Relaxed structures: Rb2CaSe2O8

Biaxial strain was applied to Rb2CaSe2O8 in the (0001) plane. Positive strain is tensile. The atoms and the rest of the lattice relaxed, so that the only stress is the imposed one.

Rb2CaSe2O8 (R-3m), -0.75% biaxial strain in the (0001) plane, relaxed in HSE06 (VASP):
{"group": "R-3m", "cell": {"a": 5.698, "c": 21.948}, "sites": [["Ca", "3a", 0, 0, 0], ["O", "6c", 0, 0, 0.3184], ["O", "18h", 0.0175, 0.5088, 0.2497], ["Rb", "6c", 0, 0, 0.1971], ["Se", "6c", 0, 0, 0.3923]]}

Rb2CaSe2O8 (R-3m), -0.75% biaxial strain in the (0001) plane, relaxed in PBEsol (VASP):
{"group": "R-3m", "cell": {"a": 5.63, "c": 21.821}, "sites": [["Ca", "3a", 0, 0, 0], ["O", "6c", 0, 0, 0.3176], ["O", "18h", 0.0094, 0.5047, 0.2484], ["Rb", "6c", 0, 0, 0.197], ["Se", "6c", 0, 0, 0.393]]}

Rb2CaSe2O8 (R-3m), -0.75% biaxial strain in the (0001) plane, relaxed in r2SCAN (VASP):
{"group": "R-3m", "cell": {"a": 5.645, "c": 21.871}, "sites": [["Ca", "3a", 0, 0, 0], ["O", "6c", 0, 0, 0.3182], ["O", "18h", 0.0126, 0.5063, 0.2486], ["Rb", "6c", 0, 0, 0.1965], ["Se", "6c", 0, 0, 0.393]]}

Rb2CaSe2O8 (R-3m), -1.5% biaxial strain in the (0001) plane, relaxed in HSE06 (VASP):
{"group": "R-3m", "cell": {"a": 5.655, "c": 22.053}, "sites": [["Ca", "3a", 0, 0, 0], ["O", "6c", 0, 0, 0.3188], ["O", "18h", 0.0155, 0.5078, 0.2496], ["Rb", "6c", 0, 0, 0.1975], ["Se", "6c", 0, 0, 0.3925]]}

Rb2CaSe2O8 (R-3m), -1.5% biaxial strain in the (0001) plane, relaxed in PBEsol (VASP):
{"group": "R-3m", "cell": {"a": 5.587, "c": 21.928}, "sites": [["Ca", "3a", 0, 0, 0], ["O", "6c", 0, 0, 0.3181], ["O", "18h", 0.0074, 0.5037, 0.2483], ["Rb", "6c", 0, 0, 0.1975], ["Se", "6c", 0, 0, 0.3931]]}

Rb2CaSe2O8 (R-3m), -1.5% biaxial strain in the (0001) plane, relaxed in r2SCAN (VASP):
{"group": "R-3m", "cell": {"a": 5.602, "c": 21.976}, "sites": [["Ca", "3a", 0, 0, 0], ["O", "6c", 0, 0, 0.3187], ["O", "18h", 0.0106, 0.5053, 0.2485], ["Rb", "6c", 0, 0, 0.1969], ["Se", "6c", 0, 0, 0.3932]]}

Rb2CaSe2O8 (R-3m), -2.25% biaxial strain in the (0001) plane, relaxed in HSE06 (VASP):
{"group": "R-3m", "cell": {"a": 5.612, "c": 22.162}, "sites": [["Ca", "3a", 0, 0, 0], ["O", "6c", 0, 0, 0.3193], ["O", "18h", 0.0135, 0.5067, 0.2495], ["Rb", "6c", 0, 0, 0.1979], ["Se", "6c", 0, 0, 0.3926]]}

Rb2CaSe2O8 (R-3m), -2.25% biaxial strain in the (0001) plane, relaxed in PBEsol (VASP):
{"group": "R-3m", "cell": {"a": 5.545, "c": 22.039}, "sites": [["Ca", "3a", 0, 0, 0], ["O", "6c", 0, 0, 0.3185], ["O", "18h", 0.0054, 0.5027, 0.2482], ["Rb", "6c", 0, 0, 0.1979], ["Se", "6c", 0, 0, 0.3933]]}

Rb2CaSe2O8 (R-3m), -2.25% biaxial strain in the (0001) plane, relaxed in r2SCAN (VASP):
{"group": "R-3m", "cell": {"a": 5.559, "c": 22.086}, "sites": [["Ca", "3a", 0, 0, 0], ["O", "6c", 0, 0, 0.3191], ["O", "18h", 0.0086, 0.5043, 0.2485], ["Rb", "6c", 0, 0, 0.1972], ["Se", "6c", 0, 0, 0.3933]]}

Rb2CaSe2O8 (R-3m), -2.25% biaxial strain in the (0001) plane, other dimensions held, relaxed in HSE06 (VASP):
{"group": "R-3m", "cell": {"a": 5.612, "c": 21.85}, "sites": [["Ca", "3a", 0, 0, 0], ["O", "6c", 0, 0, 0.3187], ["O", "18h", 0.0135, 0.5068, 0.2488], ["Rb", "6c", 0, 0, 0.1968], ["Se", "6c", 0, 0, 0.393]]}

Rb2CaSe2O8 (R-3m), -2.25% biaxial strain in the (0001) plane, other dimensions held, relaxed in PBEsol (VASP):
{"group": "R-3m", "cell": {"a": 5.545, "c": 21.721}, "sites": [["Ca", "3a", 0, 0, 0], ["O", "6c", 0, 0, 0.3179], ["O", "18h", 0.0055, 0.5028, 0.2476], ["Rb", "6c", 0, 0, 0.1968], ["Se", "6c", 0, 0, 0.3937]]}

Rb2CaSe2O8 (R-3m), -2.25% biaxial strain in the (0001) plane, other dimensions held, relaxed in r2SCAN (VASP):
{"group": "R-3m", "cell": {"a": 5.559, "c": 21.771}, "sites": [["Ca", "3a", 0, 0, 0], ["O", "6c", 0, 0, 0.3185], ["O", "18h", 0.0087, 0.5043, 0.2478], ["Rb", "6c", 0, 0, 0.1963], ["Se", "6c", 0, 0, 0.3937]]}
